Relaxed point defects in Fe3Pd (Fm-3m)

Each is one defect in a periodic cell, named by the atoms that it adds and removes. Nearby atoms may have rearranged, and its site needn't be the most stable one. Unless it was free, the lattice is the bulk crystal's, which may come from another functional.

One interstitial N atom (Fe48NPd16, net moment 147.8 μB), relaxed in r2SCAN with the lattice free:
65
Lattice="-6.0262 5.8829 5.8829 -6.0262 -5.883 5.8829 6.0262 -5.8829 5.8829" pbc="T T T"
Fe -2.978 -0.004 2.96
Pd -0.032 -0.004 2.981
Fe 1.504 -1.495 4.402
Fe -1.512 -1.496 4.452
Fe -3.046 -2.954 5.877
Pd 0.047 -2.966 5.877
Pd -3.053 -0.004 5.877
Fe -0.006 -0.004 5.877
Fe -3.046 2.947 5.877
Fe -1.527 -4.487 7.277
Fe -1.512 -1.496 7.302
Fe -7.52 -4.396 7.367
Fe -4.625 -4.355 7.409
Fe 1.607 -4.393 7.371
Fe -4.522 -1.479 7.369
Fe 1.504 -1.495 7.353
Fe -7.538 -1.429 7.37
Fe -7.538 1.421 7.37
Fe -4.522 1.472 7.369
Fe -4.625 4.348 7.409
Fe -7.52 4.389 7.367
Fe -3.046 -5.887 8.809
Pd 0.047 -5.887 8.797
Pd -2.964 -2.979 8.785
Fe -0.02 -2.977 8.787
Pd -5.98 -0.004 8.84
Fe -2.978 -0.004 8.795
Pd -0.032 -0.004 8.773
Pd -8.99 -2.912 8.852
Fe -6.046 -2.913 8.851
Pd -8.99 2.904 8.852
Fe -6.046 2.906 8.851
Fe 1.401 -1.535 10.228
Fe 1.504 -7.362 10.269
Fe -1.512 -7.312 10.267
Fe -1.512 -4.461 10.267
Fe -7.538 -4.394 10.335
Fe -4.522 -4.395 10.285
Fe 1.504 -4.411 10.269
Fe -4.419 -1.498 10.266
Fe -1.494 -1.494 10.27
Fe -4.419 1.49 10.266
Fe -7.553 -1.404 10.36
Fe -7.553 1.396 10.36
Fe -2.978 -8.804 11.76
Pd -0.032 -8.782 11.76
Pd -3.053 -5.887 11.76
Fe -0.006 -5.887 11.76
Fe -2.978 -2.969 11.76
Pd -0.032 -2.991 11.76
Pd -5.98 -2.924 11.76
Pd -9.445 -0.004 11.76
N -7.403 -0.004 11.76
Fe -5.574 -0.004 11.76
Pd -2.914 -0.004 11.76
Fe -0.083 -0.004 11.76
Fe -7.538 -4.394 13.185
Fe -4.522 -4.395 13.235
Fe -7.553 -1.404 13.16
Fe -4.419 -1.498 13.254
Fe -3.046 -5.887 14.711
Pd -8.99 -2.912 14.668
Fe -6.046 -2.913 14.67
Fe -4.625 -4.355 16.111
Fe -7.52 -4.396 16.153
